Relaxed point defects in Pb3SnTe4 (P4/mmm)

Each is one defect in a periodic cell, named by the atoms that it adds and removes. Nearby atoms may have rearranged, and its site needn't be the most stable one. Unless it was free, the lattice is the bulk crystal's, which may come from another functional.

One interstitial Zn atom (Pb24Sn8Te32Zn), relaxed in r2SCAN+rVV10 with the lattice free:
65
Lattice="-9.21 -9.1354 0.0362 -9.21 9.1353 -0.0356 0.0003 -27.3556 -12.8571" pbc="T T T"
Te -11.503 -25.026 -12.862
Te -6.911 -25.026 -12.862
Pb -9.207 -27.319 -12.779
Pb -11.512 -24.992 -9.652
Pb -6.903 -24.992 -9.653
Pb -16.127 -20.45 -9.656
Pb -11.518 -20.438 -9.68
Pb -6.897 -20.438 -9.68
Pb -2.288 -20.449 -9.657
Pb -11.534 -15.88 -9.723
Pb -6.881 -15.88 -9.723
Te -13.843 -22.76 -9.613
Te -4.571 -22.76 -9.614
Te -13.852 -18.17 -9.636
Te -9.207 -18.204 -9.637
Te -4.562 -18.17 -9.636
Te -9.207 -13.646 -9.609
Te -9.208 -27.298 -9.507
Te -9.207 -22.703 -9.541
Zn -9.206 -17.536 -6.99
Sn -13.77 -18.097 -6.517
Sn -4.644 -18.096 -6.518
Sn -13.607 -13.61 -6.501
Sn -4.806 -13.609 -6.501
Sn -9.208 -13.493 -6.477
Te -15.625 -11.375 -6.536
Te -11.431 -11.404 -6.453
Te -6.986 -11.401 -6.453
Te -2.789 -11.376 -6.536
Sn -9.207 -8.886 -6.46
Te -11.429 -16.089 -6.447
Te -6.983 -16.089 -6.447
Te -16.199 -15.829 -6.412
Te -2.218 -15.826 -6.413
Sn -9.208 -4.608 -6.434
Sn -9.206 -19.749 -5.603
Te -13.854 -9.135 -3.253
Te -4.561 -9.134 -3.253
Pb -16.153 -6.815 -3.27
Pb -2.262 -6.815 -3.271
Te -13.805 -4.542 -3.268
Te -4.611 -4.542 -3.268
Te -9.207 -13.66 -3.203
Pb -11.524 -11.368 -3.23
Pb -6.892 -11.368 -3.23
Te -9.208 -9.118 -3.241
Pb -11.533 -6.843 -3.244
Pb -6.883 -6.843 -3.244
Te -9.208 -4.655 -3.183
Pb -11.535 -2.325 -3.231
Pb -6.882 -2.326 -3.231
Te -9.207 0.111 -3.077
Pb -13.793 0.049 -0.09
Pb -4.624 0.049 -0.091
Pb -9.208 4.628 -0.056
Pb -9.208 -9.067 -0.03
Te -11.52 -6.833 0.019
Te -6.895 -6.833 0.02
Pb -9.208 -4.551 -0.003
Pb -13.832 -4.521 -0.038
Pb -4.583 -4.521 -0.039
Te -11.499 -2.265 -0.004
Te -6.915 -2.265 -0.005
Te -16.098 -2.246 -0.016
Te -2.317 -2.246 -0.016
